Relaxed crystal structures

Ca2Y3Si3 (P63/mcm), relaxed in r2SCAN:
{"group": "P6_3/mcm", "cell": {"a": 8.582, "c": 6.396}, "sites": [["Ca", "4d", "1/3", "2/3", 0], ["Y", "6g", 0.2623, 0, 0.25], ["Si", "6g", 0.6206, 0, 0.25]]}

CaLu4Si3 (P-6c2), relaxed in r2SCAN:
{"group": "P-6c2", "cell": {"a": 8.267, "c": 6.24}, "sites": [["Ca", "2c", "1/3", "2/3", 0], ["Lu", "2e", "2/3", "1/3", 0], ["Lu", "6k", 0.2439, 0.0004, 0.25], ["Si", "6k", 0.6129, 0.0098, 0.25]]}

Ca5Rh9Si4 (R-3m), relaxed in r2SCAN:
{"group": "R-3m", "cell": {"a": 5.582, "c": 33.665}, "sites": [["Ca", "3a", 0, 0, 0], ["Ca", "6c", 0, 0, 0.0935], ["Ca", "6c", 0, 0, 0.457], ["Rh", "18h", 0.502, 0.498, 0.0512], ["Rh", "9d", 0.5, 0, 0.5], ["Si", "6c", 0, 0, 0.3339], ["Si", "6c", 0, 0, 0.2232]]}

Ca5Ni9Si4 (R-3m), relaxed in r2SCAN:
{"group": "R-3m", "cell": {"a": 5.224, "c": 34.136}, "sites": [["Ca", "3a", 0, 0, 0], ["Ca", "6c", 0, 0, 0.0927], ["Ca", "6c", 0, 0, 0.4566], ["Ni", "18h", 0.5057, 0.4943, 0.0509], ["Ni", "9d", 0.5, 0, 0.5], ["Si", "6c", 0, 0, 0.3358], ["Si", "6c", 0, 0, 0.222]]}

Ca5Ir9Si4 (R-3m), relaxed in r2SCAN:
{"group": "R-3m", "cell": {"a": 5.545, "c": 34.261}, "sites": [["Ca", "3a", 0, 0, 0], ["Ca", "6c", 0, 0, 0.0927], ["Ca", "6c", 0, 0, 0.458], ["Ir", "18h", 0.4998, 0.5002, 0.0519], ["Ir", "9d", 0.5, 0, 0.5], ["Si", "6c", 0, 0, 0.3331], ["Si", "6c", 0, 0, 0.2232]]}

Ca5Rh9Si4 (P-6m2), relaxed in r2SCAN:
{"group": "P-6m2", "cell": {"a": 5.575, "c": 11.231}, "sites": [["Ca", "1a", 0, 0, 0], ["Ca", "2g", 0, 0, 0.2737], ["Ca", "2h", "1/3", "2/3", 0.3721], ["Rh", "6n", 0.5026, 0.4974, 0.1547], ["Rh", "3k", 0.8368, 0.1632, 0.5], ["Si", "1c", "1/3", "2/3", 0], ["Si", "1e", "2/3", "1/3", 0], ["Si", "2i", "2/3", "1/3", 0.3366]]}

Ca5Pt9Si4 (R-3m), relaxed in r2SCAN:
{"group": "R-3m", "cell": {"a": 5.565, "c": 35.455}, "sites": [["Ca", "3a", 0, 0, 0], ["Ca", "6c", 0, 0, 0.0933], ["Ca", "6c", 0, 0, 0.4575], ["Pt", "18h", 0.5009, 0.4991, 0.0519], ["Pt", "9d", 0.5, 0, 0.5], ["Si", "6c", 0, 0, 0.3342], ["Si", "6c", 0, 0, 0.222]]}

Ca5Ru9Si4 (R-3m), relaxed in r2SCAN:
{"group": "R-3m", "cell": {"a": 5.439, "c": 35.852}, "sites": [["Ca", "3a", 0, 0, 0], ["Ca", "6c", 0, 0, 0.093], ["Ca", "6c", 0, 0, 0.4575], ["Ru", "18h", 0.4995, 0.5005, 0.0519], ["Ru", "9d", 0.5, 0, 0.5], ["Si", "6c", 0, 0, 0.333], ["Si", "6c", 0, 0, 0.2241]]}

Ca5Ru9Si4 (R-3m), no spin, relaxed in r2SCAN:
{"group": "R-3m", "cell": {"a": 5.446, "c": 35.462}, "sites": [["Ca", "3a", 0, 0, 0], ["Ca", "6c", 0, 0, 0.0926], ["Ca", "6c", 0, 0, 0.4573], ["Ru", "18h", 0.4998, 0.5002, 0.0517], ["Ru", "9d", 0.5, 0, 0.5], ["Si", "6c", 0, 0, 0.3331], ["Si", "6c", 0, 0, 0.2246]]}

Ca4Rh5Si3 (C2/m), relaxed in r2SCAN:
{"group": "C2/m", "cell": {"a": 9.2, "b": 5.557, "c": 8.52, "beta": 109.35}, "sites": [["Ca", "4i", 0.0644, 0, 0.1839], ["Ca", "4i", 0.4327, 0, 0.3077], ["Rh", "2b", 0, 0.5, 0], ["Rh", "4e", 0.25, 0.25, 0], ["Rh", "4f", 0.25, 0.25, 0.5], ["Si", "2c", 0, 0, 0.5], ["Si", "4i", 0.7436, 0, 0.2424]]}
